Relaxed structures from a DFT study of gaseous InH2(PH3); name: dihydrido(phosphine)indium

They can include metastable forms and fragments. An ion may have rearranged or come apart. Learned potentials proposed many of the starting structures.

The neutral form of InH2(PH3) (5 H, 1 In and 1 P atoms, doublet), relaxed in ωB97X-D3(BJ):
7
pbc="F F F"
In -1.665 -0.623 0.342
H -2.428 0.716 -0.471
H -1.366 -2.132 -0.476
P 0.879 0.327 0.135
H 1.132 1.56 0.763
H 1.878 -0.429 0.775
H 1.571 0.58 -1.069

The cation of InH2(PH3) (5 H, 1 In and 1 P atoms, charge +1, singlet), relaxed in ωB97X-D3(BJ):
7
pbc="F F F"
In -1.564 -0.572 -0.125
H -2.507 0.811 -0.19
H -1.394 -2.239 -0.144
P 0.934 0.342 0.095
H 1.103 1.578 0.735
H 1.855 -0.478 0.763
H 1.574 0.559 -1.135

The anion of InH2(PH3) (5 H, 1 In and 1 P atoms, charge -1, singlet), relaxed in ωB97X-D3(BJ):
7
pbc="F F F"
In -1.676 -0.68 1.169
H -1.717 0.716 -0.15
H -1.528 -2.01 -0.154
P 0.843 0.182 0.054
H 0.947 1.574 0.268
H 2.255 -0.037 0.169
H 0.876 0.255 -1.356
